Relaxed structures from a DFT study of a free-standing (010) film of 8 cation layers cut from polar orthorhombic (Pca21) HfO2; polar axis c, bare

They can include metastable forms, forms that only their symmetry keeps from distorting, and reference structures, such as a clean host or a free molecule. Many lattices were held, and may come from another functional. Learned potentials proposed many of the starting structures, and made any amorphous part.

A film (16 Hf and 32 O atoms), relaxed in r2SCAN+rVV10:
48
Lattice="5.0381 0 0 0 5.2247 0 0 0 33.2" pbc="T T F"
O 4.477 0.792 7.013
O 1.957 1.827 7.014
Hf 1.1 0.343 7.995
Hf 3.619 2.275 7.995
O 4.926 3.812 8.813
O 2.407 4.032 8.813
O 2.472 1.297 9.419
O 4.991 1.321 9.419
Hf 1.189 2.844 10.245
Hf 3.708 5 10.245
O 3.06 3.282 11.201
O 0.541 4.561 11.201
O 3.093 0.657 11.99
O 0.574 1.962 11.989
Hf 1.221 0.19 12.936
Hf 3.74 2.429 12.936
O 4.992 3.858 13.882
O 2.473 3.986 13.882
O 4.992 1.243 14.311
O 2.473 1.376 14.311
Hf 1.214 2.794 15.256
Hf 3.733 5.05 15.256
O 3.059 3.295 16.228
O 0.54 4.549 16.228
O 3.059 0.682 16.972
O 0.539 1.937 16.972
Hf 1.214 0.182 17.944
Hf 3.733 2.438 17.944
O 4.991 3.855 18.889
O 2.472 3.989 18.889
O 4.991 1.246 19.318
O 2.472 1.373 19.318
Hf 1.22 2.802 20.264
Hf 3.739 5.042 20.263
O 3.091 3.27 21.21
O 0.572 4.574 21.21
O 3.058 0.67 21.998
O 0.539 1.949 21.998
Hf 1.187 0.232 22.955
Hf 3.706 2.388 22.954
O 2.47 3.91 23.781
O 4.989 3.934 23.781
O 4.924 1.2 24.387
O 2.405 1.42 24.387
Hf 1.098 2.956 25.205
Hf 3.617 4.888 25.205
O 4.475 3.405 26.187
O 1.956 4.44 26.187

A film (16 Hf and 32 O atoms), relaxed in r2SCAN+rVV10:
48
Lattice="5.0381 0 0 0 5.2247 0 0 0 33.5" pbc="T T F"
O 4.486 0.784 6.982
O 1.967 1.822 6.982
Hf 1.11 0.337 7.962
Hf 3.629 2.269 7.963
O 4.937 3.805 8.78
O 2.418 4.026 8.78
O 2.483 1.291 9.385
O 5.002 1.315 9.386
Hf 1.199 2.837 10.213
Hf 3.718 4.994 10.213
O 3.07 3.276 11.169
O 0.551 4.554 11.17
O 3.103 0.652 11.956
O 0.584 1.955 11.957
Hf 1.233 0.183 12.904
Hf 3.752 2.423 12.905
O 5.003 3.851 13.854
O 2.485 3.981 13.852
O 5.004 1.234 14.278
O 2.485 1.371 14.279
Hf 1.225 2.785 15.226
Hf 3.744 5.044 15.226
O 3.065 3.29 16.2
O 0.545 4.538 16.205
O 3.063 0.675 16.941
O 0.552 1.925 16.938
Hf 1.233 0.165 17.918
Hf 3.744 2.43 17.912
O 4.997 3.836 18.864
O 2.492 3.983 18.882
O 5.002 1.225 19.264
O 2.495 1.375 19.306
Hf 1.214 2.796 20.225
Hf 3.764 5.061 20.264
O 0.573 4.529 21.191
O 2.998 3.297 21.253
O 0.474 1.82 21.886
O 3.085 0.57 22.023
Hf 3.835 2.491 22.861
Hf 1.23 0.236 22.977
O 5.032 3.912 23.666
O 2.31 1.826 24.001
O 4.896 1.399 24.527
O 2.271 4.453 24.623
Hf 1.021 2.993 25.382
Hf 3.453 0.469 25.614
O 4.733 4.251 26.295
O 2.229 1.763 26.518

A film (16 Hf and 32 O atoms), relaxed in r2SCAN+rVV10:
48
Lattice="5.0381 0 0 0 5.2247 0 0 0 33.2" pbc="T T F"
O 4.484 0.786 6.992
O 1.965 1.821 6.992
Hf 1.107 0.337 7.975
Hf 3.626 2.269 7.975
O 4.933 3.805 8.793
O 2.414 4.026 8.794
O 2.479 1.291 9.398
O 4.999 1.315 9.398
Hf 1.195 2.837 10.226
Hf 3.714 4.994 10.227
O 3.066 3.277 11.184
O 0.546 4.554 11.184
O 3.098 0.652 11.971
O 0.579 1.955 11.971
Hf 1.228 0.183 12.919
Hf 3.747 2.424 12.919
O 4.999 3.851 13.867
O 2.48 3.98 13.867
O 4.999 1.236 14.294
O 2.48 1.371 14.294
Hf 1.221 2.787 15.241
Hf 3.74 5.044 15.241
O 3.063 3.289 16.215
O 0.544 4.541 16.216
O 3.063 0.677 16.957
O 0.543 1.929 16.956
Hf 1.22 0.175 17.931
Hf 3.739 2.431 17.931
O 4.999 3.846 18.879
O 2.48 3.984 18.879
O 4.997 1.236 19.305
O 2.478 1.369 19.305
Hf 1.225 2.796 20.254
Hf 3.744 5.034 20.254
O 3.093 3.265 21.206
O 0.573 4.565 21.206
O 3.047 0.66 21.983
O 0.528 1.945 21.983
Hf 1.182 0.228 22.951
Hf 3.701 2.377 22.951
O 2.375 3.894 23.773
O 4.894 3.937 23.773
O 2.476 1.287 24.394
O 4.995 1.319 24.394
Hf 1.233 2.941 25.207
Hf 3.752 4.889 25.207
O 2.854 3.434 26.208
O 0.334 4.395 26.208
